Relaxed point defects in Ti8GaC4 (I4/m)

Each is one defect in a periodic cell, named by the atoms that it adds and removes. Nearby atoms may have rearranged, and its site needn't be the most stable one. Unless it was free, the lattice is the bulk crystal's, which may come from another functional.

One interstitial C atom (C21Ga5Ti40), relaxed in PBEsol with the lattice free:
66
Lattice="-0.1199 10.2404 0 -5.3283 -5.0602 -7.6957 -5.3284 -5.0603 7.6956" pbc="T T T"
Ga -5.329 -5.061 -7.684
Ga -5.329 -5.061 -4.624
C -7.002 -1.758 -4.594
Ti -4.913 -1.753 -4.62
Ti -5.864 1.871 -4.62
C -3.775 1.876 -4.594
Ti -7.414 -6.448 -3.084
Ti -7.021 -3.196 -3.093
C -3.479 -1.606 -3.08
C -7.299 1.724 -3.08
Ti -3.756 3.315 -3.093
Ti -3.364 6.566 -3.084
Ti -6.868 -0.326 -3.004
Ti -3.91 0.445 -3.004
C -8.837 -6.627 -1.534
Ga -5.329 -5.061 -1.534
Ti -9.189 -4.588 -1.534
C -7.018 -1.873 -1.534
Ti -4.875 -1.874 -1.534
Ti -9.067 -1.76 -1.534
Ti -2.052 -1.428 -1.534
C -5.389 0.059 -1.534
Ti -8.725 1.546 -1.534
Ti -1.71 1.878 -1.534
Ti -5.902 1.993 -1.534
C -3.76 1.991 -1.534
Ti -1.589 4.707 -1.534
C -1.941 6.745 -1.534
Ti -6.868 -0.326 -0.064
Ti -3.91 0.445 -0.064
Ti -10.246 -6.774 0.021
Ti -7.414 -6.448 0.016
C -9.104 -3.175 0.008
Ti -7.021 -3.196 0.025
C -3.479 -1.606 0.012
C -7.299 1.724 0.012
Ti -3.756 3.315 0.025
C -1.673 3.293 0.008
Ti -3.364 6.566 0.016
Ti -0.531 6.892 0.021
Ti -9.091 -1.76 1.547
C -7.002 -1.758 1.526
Ti -2.064 -1.421 1.538
Ti -8.713 1.54 1.538
C -3.775 1.876 1.526
Ti -1.687 1.878 1.547
C -8.822 -6.631 1.557
Ga -5.329 -5.061 1.556
Ti -9.185 -4.587 1.559
Ti -4.913 -1.753 1.552
Ti -5.864 1.871 1.552
Ti -1.593 4.705 1.559
C -1.956 6.75 1.557
Ti -7.393 -6.482 3.09
Ti -7.015 -3.182 3.08
C -3.494 -1.571 3.071
Ti -6.921 -0.355 3.069
Ti -3.857 0.474 3.069
C -7.284 1.689 3.071
Ti -3.763 3.3 3.081
Ti -3.385 6.6 3.09
Ga -5.329 -5.061 4.616
C -7.002 -1.767 4.62
Ti -4.918 -1.714 4.607
Ti -5.86 1.832 4.607
C -3.776 1.885 4.62
